Relaxed surfaces of Rh2SnAs (P21/m)

Miller indices refer to the conventional cell with roughly a = 5.7 Å, b = 3.7 Å, c = 6.4 Å, beta = 90.5°. A slab's termination, or an adsorbate's site, needn't be the most stable one. Unless it was free, the lattice is the bulk crystal's, which may come from another functional.

A (011) slab (8 As, 16 Rh and 8 Sn atoms), relaxed in r2SCAN+rVV10 with the first 12 atoms held:
32
Lattice="5.6482 0 0 -0.0098 7.4397 0 0 0 26.1342" pbc="T T F"
Rh 0.036 0.565 11.246
Rh 2.824 4.575 11.414
Rh 2.814 1.016 11.506
Rh 5.602 5.027 11.673
Sn 1.125 2.78 12.52
As 1.653 6.525 12.535
Sn 4.513 0.963 13.614
As 3.976 4.657 13.6
Rh 0.026 6.156 14.461
Rh 2.824 2.727 14.628
Rh 2.804 6.607 14.721
Rh 5.602 3.178 14.888
As 4.299 0.863 6.983
Sn 4.32 4.664 7.392
Rh 0.095 2.423 8.12
Rh 2.951 2.498 8.239
Rh 2.85 6.827 8.276
Rh 5.58 6.843 8.511
Sn 1.396 4.636 9.058
As 1.528 1.002 9.401
Sn 4.498 2.831 10.377
As 3.981 6.495 10.374
Sn 1.141 0.912 15.757
As 1.648 4.687 15.76
As 4.11 2.741 16.733
Sn 4.233 6.546 17.076
Rh 0.049 4.339 17.623
Rh 2.687 1.245 17.895
Rh 2.779 4.356 17.858
Rh 5.543 1.32 18.014
Sn 1.309 6.519 18.743
As 1.339 2.88 19.151

A (001) slab (4 As, 8 Rh and 4 Sn atoms), relaxed in r2SCAN+rVV10 with the first 6 atoms held:
16
Lattice="3.7082 0 0 0 5.6482 0 0 0 26.2093" pbc="T T F"
Rh 0.927 0.036 11.064
Rh 0.927 2.814 11.585
Sn 2.781 4.513 12.59
Sn 0.927 1.125 13.62
Rh 2.781 2.824 14.624
Rh 2.781 5.602 15.145
Sn 0.927 1.102 7.196
Rh 2.781 2.783 8.399
Rh 2.781 5.627 8.737
As 0.927 4.077 9.211
As 2.781 1.638 10.486
As 0.927 4 15.723
As 2.781 1.561 16.998
Rh 0.927 0.011 17.472
Rh 0.927 2.855 17.81
Sn 2.781 4.536 19.014

A (10-1) slab (6 As, 12 Rh and 6 Sn atoms), relaxed in r2SCAN+rVV10:
24
Lattice="3.7082 0 0 0 8.5668 0 0 0 26.0732" pbc="T T F"
Sn 0.927 5.176 7.191
Rh 2.781 3.226 7.834
As 0.927 1.557 7.857
Rh 0.927 7.695 8.186
Rh 2.781 0.968 9.517
As 2.781 7.089 9.586
Rh 0.927 5.434 9.86
Sn 2.781 3.573 10.377
Sn 0.927 1.288 11.448
Rh 2.781 7.957 11.988
As 0.927 6.345 12.157
Rh 0.927 3.91 12.291
Rh 2.781 5.789 13.782
As 2.781 3.354 13.916
Rh 0.927 1.741 14.085
Sn 2.781 8.41 14.625
Sn 0.927 6.126 15.696
Rh 2.781 4.264 16.213
As 0.927 2.609 16.487
Rh 0.927 0.164 16.556
Rh 2.781 2.003 17.887
Rh 0.927 6.472 18.239
As 2.781 8.141 18.216
Sn 2.781 4.522 18.882

A (11-1) slab (16 As, 32 Rh and 16 Sn atoms), relaxed in r2SCAN+rVV10:
64
Lattice="6.7567 0 0 2.6701 14.3071 0 0 0 25.6068" pbc="T T F"
Rh 1.687 8.223 7.703
Rh 2.607 4.612 7.777
As 6.26 7.731 8.117
As 1.832 0.674 8.217
Sn 7.015 3.869 8.215
Sn 5.151 11.172 8.378
Rh 5.154 5.707 8.549
Rh 3.11 12.993 8.548
Sn 2.164 10.52 8.743
As 2.954 6.624 8.811
As 7.647 13.758 8.824
Rh 6.345 1.369 8.915
Sn 4.24 2.986 8.862
Rh 4.225 8.669 8.909
Rh 7.6 6.211 9.874
Rh 6.711 9.479 9.857
Rh 5.546 13.379 9.918
Rh 1.907 2.415 10.02
Sn 5.243 5.333 11.092
Sn 3.153 12.513 11.081
As 4.628 9.092 11.23
As 6.596 1.888 11.253
Rh 3.157 7.081 11.302
Rh 7.821 14.232 11.318
As 7.599 7.942 11.548
Rh 2.258 9.951 11.497
As 2.854 0.832 11.628
Rh 4.244 2.82 11.616
Sn 2.151 4.578 11.626
Sn 6.885 11.649 11.578
Rh 0.823 0.181 12.845
Rh 6.57 3.79 12.796
Rh 5.551 7.386 12.811
Rh 4.542 10.995 12.761
Sn 3.214 6.599 13.981
Rh 7.877 8.356 13.991
As 2.511 10.344 13.979
Sn 7.906 13.835 14.028
Rh 3.107 1.225 14.11
As 4.522 3.234 14.059
Rh 2.208 4.095 14.305
Rh 6.97 11.252 14.288
As 0.737 2.085 14.376
As 5.526 9.288 14.354
Sn 6.879 5.843 14.515
Sn 4.881 12.971 14.525
Rh 3.458 8.762 15.586
Rh 5.41 1.697 15.75
Rh 4.522 4.965 15.733
Rh 2.489 12.105 15.689
Rh 1.14 2.507 16.698
Sn 7.881 8.19 16.745
Rh 5.776 9.808 16.692
As 2.41 4.552 16.796
As 7.145 11.726 16.783
Sn 3.201 0.656 16.863
Rh 6.967 5.47 17.058
Rh 4.924 12.491 17.059
Sn 0.214 0.004 17.229
Sn 5.106 7.308 17.392
As 3.533 10.502 17.39
As 5.862 3.445 17.49
Rh 2.758 6.565 17.83
Rh 3.678 2.953 17.904

A (011) slab (6 As, 12 Rh and 6 Sn atoms), relaxed in RPBE with the first 14 atoms held:
24
Lattice="5.7303 0 0 -0.0002 7.5905 0 0 0 23.1033" pbc="T T F"
As 4.34 0.873 5.729
Sn 4.35 4.754 6.215
Rh 0.069 2.483 6.876
Rh 2.985 2.522 7.033
Rh 2.886 6.989 7.094
Rh 5.644 6.976 7.278
Sn 1.421 4.73 7.874
As 1.487 1.029 8.189
Sn 4.571 2.865 9.218
As 4.05 6.632 9.201
Rh 0.034 0.573 10.083
Rh 2.852 1.018 10.339
Rh 2.878 4.684 10.264
Rh 5.696 5.129 10.521
Sn 1.201 2.844 11.408
As 1.672 6.661 11.402
As 4.25 4.653 12.416
Sn 4.323 0.962 12.726
Rh 0.089 6.305 13.33
Rh 2.847 6.29 13.501
Rh 2.767 3.169 13.608
Rh 5.678 3.208 13.735
Sn 1.389 0.932 14.391
As 1.398 4.828 14.882

A (011) slab with H added as an adsorbate (6 As, 1 H, 12 Rh and 6 Sn atoms), relaxed in RPBE with the first 14 atoms held:
25
Lattice="5.7303 0 0 -0.0002 7.5905 0 0 0 23.1033" pbc="T T F"
As 4.34 0.873 5.729
Sn 4.35 4.754 6.215
Rh 0.069 2.483 6.876
Rh 2.985 2.522 7.033
Rh 2.886 6.989 7.094
Rh 5.644 6.976 7.278
Sn 1.421 4.73 7.874
As 1.487 1.029 8.189
Sn 4.571 2.865 9.218
As 4.05 6.632 9.201
Rh 0.034 0.573 10.083
Rh 2.852 1.018 10.339
Rh 2.878 4.684 10.264
Rh 5.696 5.129 10.521
Sn 1.206 2.845 11.422
As 1.666 6.661 11.417
As 4.226 4.715 12.421
Sn 4.322 0.984 12.685
Rh 0.074 6.35 13.352
Rh 2.828 6.356 13.536
Rh 2.788 3.225 13.73
Rh 5.663 3.262 13.803
Sn 1.356 0.989 14.422
H 4.185 3.096 14.793
As 1.374 4.908 14.952

A (011) slab with H added as an adsorbate (6 As, 1 H, 12 Rh and 6 Sn atoms), relaxed in RPBE with the first 14 atoms held:
25
Lattice="5.7303 0 0 -0.0002 7.5905 0 0 0 23.1033" pbc="T T F"
As 4.34 0.873 5.729
Sn 4.35 4.754 6.215
Rh 0.069 2.483 6.876
Rh 2.985 2.522 7.033
Rh 2.886 6.989 7.094
Rh 5.644 6.976 7.278
Sn 1.421 4.73 7.874
As 1.487 1.029 8.189
Sn 4.571 2.865 9.218
As 4.05 6.632 9.201
Rh 0.034 0.573 10.083
Rh 2.852 1.018 10.339
Rh 2.878 4.684 10.264
Rh 5.696 5.129 10.521
Sn 1.198 2.834 11.393
As 1.653 6.674 11.4
As 4.239 4.693 12.413
Sn 4.279 0.989 12.798
Rh 0.078 6.328 13.317
Rh 2.819 6.321 13.498
Rh 2.731 3.216 13.574
Rh 5.669 3.226 13.7
Sn 1.374 0.957 14.52
As 1.369 4.849 14.866
H 1.359 0.843 16.27
